Relaxed point defects in Mg2Nb2O7 (C2/m)

Each is one defect in a periodic cell, named by the atoms that it adds and removes. Nearby atoms may have rearranged, and its site needn't be the most stable one. Unless it was free, the lattice is the bulk crystal's, which may come from another functional.

F in place of one O atom (FMg12Nb12O41, charge -1), loosely relaxed in r2SCAN:
66
Lattice="-1.121 8.7254 5.1533 -1.121 -8.7254 5.1533 9.8938 4.3627 0.0331" pbc="T T T"
O 4.727 2.948 0.821
O 3.328 0.305 1.156
F 0.903 1.73 1.408
O 6.733 4.454 1.421
Nb 1.437 -0.149 1.999
Nb 4.532 4.35 2.033
O 2.704 4.022 2.426
O -0.488 -0.238 2.625
O 5.923 -0.138 2.565
Nb 3.952 -0.089 3.096
Nb 7.655 4.316 3.146
Nb 0.968 -4.498 3.174
Nb 0.973 4.369 3.169
O 8.688 0.052 3.844
O 5.355 4.399 3.783
O 8.72 8.818 3.816
O 1.951 0.045 3.929
O 1.251 6.011 3.876
O 1.214 -2.893 3.979
O 4.135 1.572 4.004
O 7.852 -2.857 4.061
O 7.616 5.917 4.113
O 4.109 -1.635 4.159
O 7.4 2.779 4.205
O 4.187 7.144 4.33
O 0.811 -5.968 4.376
O 0.94 2.957 4.388
Mg 2.321 1.667 5.111
Mg 5.384 2.759 5.08
Mg 5.702 6.001 5.068
Mg 2.195 7.214 5.13
Mg -1.123 -5.896 5.178
Mg 5.358 -2.701 5.24
Mg 2.179 -1.595 5.156
Mg 8.671 1.637 5.203
Mg -1.119 2.817 5.195
Mg 5.533 11.539 5.178
Mg 8.56 10.339 5.341
O 0.21 -1.573 5.96
O 6.766 -1.492 6.034
O 3.54 2.909 6.099
O 0.163 7.084 6.071
O 6.799 7.239 6.159
O -0.096 1.519 6.309
O 6.529 1.57 6.285
O 6.684 10.317 6.327
O 3.363 -2.715 6.383
O 2.981 5.972 6.449
O -1.072 -4.284 6.559
O 2.297 0.035 6.561
O -0.983 4.383 6.582
O 5.518 4.544 6.559
Nb 0.109 -0.096 7.113
Nb 6.727 -0.013 7.185
Nb 3.368 4.383 7.237
Nb 6.58 8.718 7.281
O 8.202 3.931 7.673
O 4.965 -0.351 7.821
O 1.667 3.789 7.916
Nb 3.151 -0.113 8.314
Nb 6.437 4.334 8.287
O 1.011 0.04 8.847
O 4.311 4.475 8.966
O 3.287 1.492 9.211
O 6.298 2.808 9.368
Mg 1.331 1.734 10.076

F in place of one O atom (FMg12Nb12O41, atomic moments summing to 0.9 μB), loosely relaxed in r2SCAN:
66
Lattice="-1.121 8.7254 5.1533 -1.121 -8.7254 5.1533 9.8938 4.3627 0.0331" pbc="T T T"
F 1.171 1.496 0.877
O 4.036 2.945 1.188
O 3.234 -0.064 1.269
O 6.623 4.259 1.376
O 0.874 -1.831 1.545
Nb 4.474 4.496 2.019
Nb 1.269 -0.185 2.104
O 5.897 0.349 2.418
O -0.538 0.452 2.572
O 2.733 5.147 2.556
Nb 4.119 -0.16 3.118
Nb 7.594 4.382 3.107
Nb 0.895 -4.415 3.167
Nb 1.047 4.46 3.184
O 4.572 -1.833 3.673
O 8.586 -0.067 3.813
O 1.545 2.849 3.831
O 5.321 4.237 3.766
O 8.804 8.566 3.82
O 2.075 -0.248 3.922
O 7.778 2.769 3.934
O 4.342 7.237 4.08
O 7.489 -2.931 4.328
O 4.213 1.276 4.348
O 7.361 5.845 4.262
O 0.841 -3.016 4.399
O 0.863 5.884 4.431
Mg 2.384 7.075 4.97
Mg 2.186 -7.149 5.116
Mg 5.493 -2.819 5.143
Mg 2.288 1.538 5.142
Mg 5.589 11.445 5.134
Mg -1.113 -2.778 5.153
Mg 8.643 -1.594 5.199
Mg 5.346 2.67 5.208
Mg -1.096 5.83 5.212
Mg 5.469 5.891 5.167
Mg 8.524 7.05 5.312
Mg 1.965 -1.713 5.387
O 0.259 1.631 5.925
O 3.58 -2.73 6.024
O 3.5 5.826 6.023
O 6.833 10.238 6.041
O 6.838 1.582 6.121
O 6.593 -1.466 6.228
O 0.013 -1.431 6.227
O 3.4 2.788 6.297
O 6.558 7.178 6.302
O -0.983 -4.401 6.573
O 2.303 0.012 6.601
O -1.086 4.232 6.58
O 5.585 4.299 6.553
Nb 0.12 0.181 7.111
Nb 6.777 0.068 7.215
Nb 3.404 4.392 7.203
Nb 6.577 8.792 7.21
O 8.211 4.795 7.627
O 1.604 4.474 7.788
O 5.005 0.338 7.893
Nb 3.176 0.116 8.335
Nb 6.468 4.356 8.297
O 0.977 0.001 8.872
O 4.355 4.216 8.92
O -0.198 2.67 9.148
O 6.723 2.757 9.153
O 3.014 1.592 9.49

F in place of one O atom (FMg12Nb12O41, charge +1), loosely relaxed in r2SCAN:
66
Lattice="-1.121 8.7254 5.1533 -1.121 -8.7254 5.1533 9.8938 4.3627 0.0331" pbc="T T T"
F 1.183 1.457 0.821
O 4.008 2.887 1.245
O 3.146 -0.085 1.366
O 6.616 4.229 1.373
O 0.808 -1.753 1.536
Nb 4.459 4.456 2.029
Nb 1.17 -0.126 2.151
O 5.904 0.393 2.311
O 9.313 4.912 2.511
O 2.745 5.11 2.619
Nb 4.236 -0.074 3.083
Nb 7.549 4.361 3.11
Nb 0.917 -4.405 3.174
Nb 1.031 4.435 3.194
O 4.576 -1.704 3.773
O 2.039 -0.257 3.844
O 8.587 -0.067 3.807
O 1.492 2.793 3.8
O 5.373 4.197 3.765
O 8.794 8.571 3.814
O 7.896 2.761 3.875
O 4.363 7.222 4.068
O 7.467 -2.904 4.325
O 7.387 5.799 4.298
O 0.844 -3.003 4.392
O 4.186 1.27 4.365
O 0.865 5.851 4.463
Mg 2.39 7.045 4.962
Mg 2.18 -7.163 5.118
Mg 5.623 11.436 5.1
Mg -1.096 -2.78 5.167
Mg 5.483 -2.817 5.163
Mg 8.656 -1.594 5.19
Mg 2.253 1.556 5.167
Mg -1.092 5.847 5.194
Mg 5.485 5.897 5.177
Mg 5.306 2.677 5.271
Mg 8.553 7.046 5.299
Mg 1.985 -1.719 5.385
O 0.264 1.62 5.945
O 3.557 -2.793 6.011
O 6.857 10.229 6.027
O 6.835 1.582 6.076
O 3.536 5.889 6.081
O 6.571 -1.463 6.249
O 0.028 -1.442 6.245
O 3.392 2.814 6.268
O 6.587 7.178 6.3
O -0.982 -4.4 6.573
O 2.309 0.005 6.592
O -1.083 4.245 6.585
O 5.583 4.306 6.559
Nb 0.128 0.166 7.131
Nb 6.772 0.081 7.202
Nb 3.41 4.409 7.202
Nb 6.645 8.787 7.19
O 8.224 4.786 7.66
O 1.607 4.519 7.771
O 5.002 0.375 7.879
Nb 3.185 0.111 8.338
Nb 6.469 4.381 8.3
O 0.986 -0.016 8.899
O 4.333 4.247 8.919
O -0.179 2.687 9.161
O 6.687 2.779 9.163
O 3.016 1.581 9.501

F in place of one O atom (FMg12Nb12O41, charge +1), loosely relaxed in HSE06:
66
Lattice="-1.121 8.7254 5.1533 -1.121 -8.7254 5.1533 9.8938 4.3627 0.0331" pbc="T T T"
F 1.176 1.446 0.819
O 4.008 2.907 1.244
O 3.145 -0.082 1.374
O 6.614 4.23 1.381
O 0.809 -1.728 1.531
Nb 4.465 4.458 2.031
Nb 1.18 -0.119 2.154
O 5.907 0.385 2.321
O 9.316 4.891 2.518
O 2.743 5.088 2.618
Nb 4.23 -0.064 3.08
Nb 7.543 4.369 3.108
Nb 0.919 -4.402 3.172
Nb 1.023 4.437 3.187
O 4.588 -1.676 3.776
O 2.043 -0.26 3.834
O 8.592 -0.066 3.792
O 1.496 2.817 3.804
O 5.376 4.196 3.755
O 8.796 8.57 3.805
O 7.897 2.787 3.88
O 4.369 7.237 4.07
O 7.474 -2.919 4.325
O 7.392 5.785 4.3
O 0.846 -3.014 4.387
O 4.188 1.26 4.363
O 0.87 5.833 4.456
Mg 2.388 7.039 4.959
Mg 2.187 -7.158 5.119
Mg 5.624 11.434 5.098
Mg -1.099 -2.777 5.164
Mg 5.482 -2.814 5.162
Mg 8.653 -1.593 5.186
Mg 2.249 1.56 5.166
Mg -1.089 5.85 5.194
Mg 5.485 5.897 5.178
Mg 5.305 2.675 5.273
Mg 8.553 7.043 5.303
Mg 1.982 -1.722 5.386
O 3.547 -2.812 6.01
O 0.255 1.601 5.954
O 6.852 10.214 6.026
O 6.827 1.563 6.079
O 3.527 5.872 6.082
O 0.022 -1.428 6.244
O 6.564 -1.449 6.251
O 3.382 2.831 6.265
O 6.579 7.193 6.3
O -0.991 -4.398 6.58
O 2.304 0.007 6.604
O -1.085 4.247 6.597
O 5.579 4.307 6.571
Nb 0.13 0.16 7.134
Nb 6.773 0.078 7.204
Nb 3.411 4.406 7.201
Nb 6.647 8.787 7.186
O 8.227 4.773 7.665
O 1.609 4.514 7.771
O 5 0.361 7.877
Nb 3.184 0.107 8.337
Nb 6.467 4.384 8.301
O 0.99 -0.016 8.89
O 4.337 4.246 8.908
O -0.166 2.708 9.164
O 6.699 2.799 9.164
O 3.026 1.563 9.497

F in place of one O atom (FMg12Nb12O41, atomic moments summing to 0.9 μB), loosely relaxed in HSE06:
66
Lattice="-1.121 8.7254 5.1533 -1.121 -8.7254 5.1533 9.8938 4.3627 0.0331" pbc="T T T"
F 1.154 1.503 0.869
O 4.056 2.939 1.195
O 3.28 -0.063 1.334
O 6.607 4.257 1.39
O 0.862 -1.847 1.526
Nb 4.468 4.492 2.011
Nb 1.23 -0.196 2.065
O 5.917 0.375 2.408
O 2.718 5.1 2.526
O 9.304 4.786 2.634
Nb 4.167 -0.118 3.121
Nb 7.572 4.385 3.122
Nb 0.914 -4.398 3.156
Nb 1.039 4.452 3.174
O 4.626 -1.753 3.712
O 8.59 -0.06 3.79
O 1.54 2.86 3.835
O 5.288 4.245 3.757
O 8.805 8.559 3.809
O 2.173 -0.241 3.867
O 7.74 2.784 3.963
O 4.318 7.24 4.086
O 7.488 -2.93 4.318
O 7.334 5.843 4.272
O 0.831 -3.006 4.371
O 4.248 1.274 4.356
O 0.874 5.868 4.408
Mg 2.379 7.065 4.986
Mg 2.189 -7.151 5.127
Mg 2.289 1.529 5.127
Mg 5.572 11.448 5.146
Mg -1.119 -2.769 5.151
Mg 5.494 -2.821 5.157
Mg 8.643 -1.587 5.188
Mg 5.37 2.682 5.208
Mg -1.09 5.826 5.2
Mg 5.457 5.895 5.17
Mg 8.513 7.04 5.31
Mg 1.967 -1.696 5.35
O 0.248 1.61 5.941
O 3.563 -2.746 6.014
O 6.828 10.225 6.028
O 6.824 1.563 6.143
O 3.495 5.815 6.051
O 6.588 -1.46 6.234
O 0.024 -1.419 6.217
O 3.397 2.79 6.283
O 6.544 7.2 6.302
O -1.003 -4.397 6.578
O 2.295 0.017 6.613
O -1.093 4.224 6.589
O 5.581 4.304 6.569
Nb 0.122 0.17 7.116
Nb 6.771 0.056 7.22
Nb 3.414 4.371 7.199
Nb 6.597 8.797 7.2
O 8.218 4.766 7.639
O 1.621 4.472 7.79
O 4.993 0.29 7.891
Nb 3.17 0.105 8.34
Nb 6.47 4.363 8.301
O 0.971 0.002 8.878
O 4.357 4.212 8.912
O -0.17 2.716 9.159
O 6.742 2.787 9.158
O 3.02 1.574 9.481

F in place of one O atom (FMg12Nb12O41, charge -1), loosely relaxed in HSE06:
66
Lattice="-1.121 8.7254 5.1533 -1.121 -8.7254 5.1533 9.8938 4.3627 0.0331" pbc="T T T"
O 4.719 2.962 0.82
O 3.324 0.302 1.167
F 0.899 1.715 1.399
O 6.727 4.456 1.435
Nb 1.441 -0.147 2.001
Nb 4.529 4.346 2.033
O 2.703 4.032 2.429
O -0.497 -0.235 2.627
O 5.929 -0.134 2.568
Nb 3.944 -0.084 3.096
Nb 7.654 4.315 3.145
Nb 0.971 -4.498 3.172
Nb 0.968 4.364 3.164
O 8.692 0.055 3.831
O 5.356 4.398 3.77
O 8.723 8.818 3.806
O 1.963 0.048 3.92
O 1.258 5.986 3.881
O 1.223 -2.91 3.979
O 4.141 1.56 4.001
O 7.863 -2.872 4.057
O 7.622 5.898 4.115
O 4.116 -1.618 4.155
O 7.41 2.798 4.209
O 4.192 7.16 4.325
O 0.82 -5.951 4.369
O 0.947 2.974 4.388
Mg 2.325 1.67 5.108
Mg 5.384 2.756 5.076
Mg 5.701 6.002 5.066
Mg 2.195 7.205 5.134
Mg -1.121 -5.897 5.173
Mg 5.355 -2.697 5.241
Mg 2.18 -1.594 5.153
Mg 8.674 1.641 5.203
Mg -1.119 2.814 5.196
Mg 5.53 11.539 5.179
Mg 8.559 10.341 5.346
O 0.206 -1.555 5.959
O 6.761 -1.477 6.034
O 3.536 2.926 6.095
O 0.159 7.095 6.081
O 6.789 7.256 6.158
O -0.105 1.499 6.309
O 6.514 1.548 6.285
O 6.671 10.296 6.324
O 3.351 -2.737 6.38
O 2.98 5.948 6.45
O -1.08 -4.283 6.567
O 2.295 0.036 6.572
O -0.989 4.381 6.596
O 5.517 4.547 6.572
Nb 0.112 -0.098 7.118
Nb 6.727 -0.016 7.185
Nb 3.377 4.376 7.24
Nb 6.578 8.715 7.282
O 8.204 3.94 7.676
O 4.963 -0.344 7.819
O 1.669 3.802 7.91
Nb 3.149 -0.111 8.313
Nb 6.437 4.332 8.288
O 1.015 0.033 8.841
O 4.316 4.476 8.957
O 3.29 1.475 9.213
O 6.306 2.829 9.377
Mg 1.329 1.732 10.08
